Relaxed structures from a DFT study of these cases:
- solid Y(C8H17N2)3 (C8H17N2 has SMILES CC[N-]C(C)=NC(C)(C)C); molecular crystal, 4 formula units per primitive cell, hypothetical packing copied from the Gd analogue
- gaseous Y(C8H17N2)3 (C8H17N2 has SMILES CC[N-]C(C)=NC(C)(C)C); 4 formula units per primitive cell, hypothetical packing copied from the Gd analogue

They can include metastable forms, forms that only their symmetry keeps from distorting, and reference structures, such as a clean host or a free molecule. Many lattices were held, and may come from another functional.

The crystal (Y(C8H17N2)3), relaxed in rev-vdW-DF2 with the lattice free:
{"group": "P2_1/c", "cell": {"a": 9.528, "b": 19.324, "c": 16.602, "beta": 114.51}, "sites": [["C", "4e", 0.0035, 0.6061, 0.4801], ["C", "4e", 0.0314, 0.0623, 0.389], ["C", "4e", 0.0575, 0.052, 0.3042], ["C", "4e", 0.0686, 0.1223, 0.2636], ["C", "4e", 0.0778, 0.6018, 0.5802], ["C", "4e", 0.0849, 0.5145, 0.2634], ["C", "4e", 0.0985, 0.636, 0.9494], ["C", "4e", 0.1173, 0.2367, 0.9383], ["C", "4e", 0.1195, 0.1693, 0.889], ["C", "4e", 0.1263, 0.1902, 0.8013], ["C", "4e", 0.1859, 0.6976, 0.9362], ["C", "4e", 0.2657, 0.1266, 0.9419], ["C", "4e", 0.2923, 0.5404, 0.5694], ["C", "4e", 0.3123, 0.0722, 0.6216], ["C", "4e", 0.3299, 0.7288, 0.8508], ["C", "4e", 0.3391, 0.0248, 0.3606], ["C", "4e", 0.3453, 0.6827, 0.2028], ["C", "4e", 0.3576, 0.7012, 0.3959], ["C", "4e", 0.3861, 0.2243, 0.1938], ["C", "4e", 0.3966, 0.0098, 0.607], ["C", "4e", 0.4008, 0.0897, 0.415], ["C", "4e", 0.4318, 0.0025, 0.1283], ["C", "4e", 0.4478, 0.7462, 0.245], ["C", "4e", 0.455, 0.7108, 0.6688], ["H", "4e", 0.0056, 0.6203, 0.8859], ["H", "4e", 0.0127, 0.0538, 0.0491], ["H", "4e", 0.019, 0.231, 0.396], ["H", "4e", 0.0202, 0.2176, 0.7583], ["H", "4e", 0.0295, 0.0118, 0.4194], ["H", "4e", 0.0389, 0.652, 0.2535], ["H", "4e", 0.0462, 0.6489, 0.9954], ["H", "4e", 0.0709, 0.5045, 0.3251], ["H", "4e", 0.0804, 0.5879, 0.127], ["H", "4e", 0.0812, 0.6339, 0.457], ["H", "4e", 0.0863, 0.1141, 0.2027], ["H", "4e", 0.1009, 0.0357, 0.7367], ["H", "4e", 0.1059, 0.7426, 0.9139], ["H", "4e", 0.1072, 0.2277, 0.0011], ["H", "4e", 0.1083, 0.1323, 0.0466], ["H", "4e", 0.1212, 0.0942, 0.4386], ["H", "4e", 0.1381, 0.1441, 0.7655], ["H", "4e", 0.1633, 0.1546, 0.3087], ["H", "4e", 0.176, 0.5913, 0.976], ["H", "4e", 0.1868, 0.0639, 0.5908], ["H", "4e", 0.1903, 0.5454, 0.2792], ["H", "4e", 0.2146, 0.5075, 0.5142], ["H", "4e", 0.2244, 0.2335, 0.4536], ["H", "4e", 0.2257, 0.7, 0.1642], ["H", "4e", 0.2257, 0.2241, 0.8133], ["H", "4e", 0.2475, 0.6731, 0.3764], ["H", "4e", 0.2639, 0.0779, 0.907], ["H", "4e", 0.2776, 0.7127, 0.0012], ["H", "4e", 0.2778, 0.1136, 0.009], ["H", "4e", 0.3128, 0.2295, 0.6689], ["H", "4e", 0.3142, 0.1167, 0.4306], ["H", "4e", 0.3322, 0.5823, 0.5377], ["H", "4e", 0.336, 0.192, 0.2301], ["H", "4e", 0.3381, 0.6952, 0.6223], ["H", "4e", 0.3394, 0.1194, 0.5934], ["H", "4e", 0.3451, 0.6443, 0.2515], ["H", "4e", 0.3473, 0.0816, 0.6929], ["H", "4e", 0.3527, 0.5002, 0.0348], ["H", "4e", 0.3656, 0.5368, 0.1355], ["H", "4e", 0.3692, 0.1558, 0.9484], ["H", "4e", 0.3806, 0.1945, 0.1361], ["H", "4e", 0.3841, 0.6562, 0.1569], ["H", "4e", 0.3963, 0.0451, 0.1602], ["H", "4e", 0.4032, 0.7087, 0.468], ["H", "4e", 0.4378, 0.6683, 0.3817], ["H", "4e", 0.444, 0.1259, 0.3791], ["H", "4e", 0.4759, 0.1636, 0.8056], ["H", "4e", 0.4845, 0.0296, 0.8185], ["H", "4e", 0.4909, 0.0245, 0.0895], ["H", "4e", 0.492, 0.2411, 0.8676], ["H", "4e", 0.4993, 0.0772, 0.4779], ["N", "4e", 0.0229, 0.6288, 0.6356], ["N", "4e", 0.19, 0.0072, 0.3178], ["N", "4e", 0.2137, 0.5687, 0.6205], ["N", "4e", 0.2489, 0.6811, 0.8726], ["N", "4e", 0.3783, 0.7084, 0.7895], ["N", "4e", 0.4383, 0.5216, 0.853], ["Y", "4e", 0.2461, 0.5996, 0.7655]]}

A free molecule (24 C, 51 H, 6 N and 1 Y atoms), relaxed in rev-vdW-DF2:
82
pbc="F F F"
H 4.866 1.357 0.811
H 3.541 1.364 -0.382
H 3.751 -0.038 0.695
H -2.324 -2.703 0.724
H -3.37 -3.634 -0.383
H -1.637 -3.399 -0.761
H -0.529 -3.144 4.167
H -1.264 -2.023 2.99
H 0.325 -1.644 3.691
H -1.663 -0.05 4.279
H -2.944 1.149 4.598
H -1.237 1.598 4.784
H -1.625 3.588 2.999
H -3.324 3.073 2.939
H -2.36 3.145 1.441
H -2.767 -0.502 2.053
H -3.034 0.829 0.9
H -3.991 0.748 2.412
H -2.476 3.342 -1.938
H -1.187 4.563 -2.028
H -1.398 3.593 -0.545
H -1.362 2.249 -4.161
H 0.342 1.751 -4.053
H -0.086 3.482 -4.092
H 1 2.953 -0.574
H 1.207 3.959 -2.042
H 1.733 2.253 -2.042
H 1.233 -0.164 -2.918
H 2.651 -0.653 -3.897
H 2.886 0.091 -2.291
H 0.302 -2.471 -3.123
H 1.262 -3.915 -2.723
H 1.714 -2.919 -4.123
H 4.264 -1.824 -1.511
H 4.11 -2.496 -3.157
H 3.75 -3.51 -1.745
H 1.605 2.188 4.065
H 1.301 3.54 2.968
H -0.018 2.912 3.987
H -3.115 0 -3.349
H -3.883 0.75 -1.944
H -2.919 1.745 -3.064
H 2.207 -4.452 -1.023
H 0.79 -4.798 -0.002
H 2.358 -4.476 0.749
H 2.98 2.813 1.579
H 3.252 1.453 2.682
H -3.114 -1.906 -2.146
H -3.792 -1.199 -0.669
H 1.284 -3.698 2.576
H -0.295 -4.03 1.844
N 1.529 1.264 1.457
N -1.755 -0.714 -1.036
N 0.688 -2.293 1.107
N -0.655 1.098 2.014
N -0.663 1.183 -1.587
N 1.629 -1.767 -0.879
C 3.82 1.061 0.639
C -2.533 -2.921 -0.336
C -0.313 -2.465 3.328
C -1.936 1.01 4.175
C -2.324 2.894 2.512
C -2.997 0.572 1.97
C -1.44 3.56 -1.645
C -0.392 2.495 -3.707
C 0.962 2.949 -1.676
C 2.247 -0.592 -2.874
C 1.324 -2.883 -3.093
C 3.665 -2.492 -2.149
C 0.851 2.628 3.392
C -2.978 0.772 -2.574
C 1.705 -4.189 -0.092
C 2.893 1.708 1.663
C -2.866 -1.641 -1.097
C 0.369 -3.207 2.186
C -1.925 1.414 2.685
C -0.432 2.515 -2.165
C 2.212 -1.979 -2.212
C 0.537 1.65 2.28
C -1.765 0.436 -1.733
C 1.353 -2.721 0.019
Y 0.194 -0.186 0.178
